Relaxed crystal structures

Li2SrSnSe4 (I-42m), relaxed in r2SCAN:
{"group": "I-42m", "cell": {"a": 7.04, "c": 8.309}, "sites": [["Li", "4d", 0, 0.5, 0.25], ["Sr", "2a", 0, 0, 0], ["Sn", "2b", 0, 0, 0.5], ["Se", "8i", 0.2082, 0.2082, 0.3258]]}

Sr2PoO (P4/nmm), relaxed in r2SCAN:
{"group": "P4/nmm", "origin": 2, "cell": {"a": 4.838, "c": 9.653}, "sites": [["Sr", "2a", 0.75, 0.25, 0], ["Sr", "2c", 0.25, 0.25, 0.3251], ["Po", "2c", 0.25, 0.25, 0.6918], ["O", "2c", 0.25, 0.25, 0.0801]]}

Sr2PoO (R-3m), relaxed in r2SCAN:
{"group": "R-3m", "cell": {"a": 4.181, "c": 21.446}, "sites": [["Sr", "6c", 0, 0, 0.2697], ["O", "3a", 0, 0, 0], ["Po", "3b", 0, 0, 0.5]]}

Sr2PoTe (P4/nmm), relaxed in r2SCAN:
{"group": "P4/nmm", "origin": 2, "cell": {"a": 4.795, "c": 13.559}, "sites": [["Sr", "2c", 0.25, 0.25, 0.8778], ["Sr", "2c", 0.25, 0.25, 0.3718], ["Po", "2c", 0.25, 0.25, 0.6257], ["Te", "2c", 0.25, 0.25, 0.124]]}
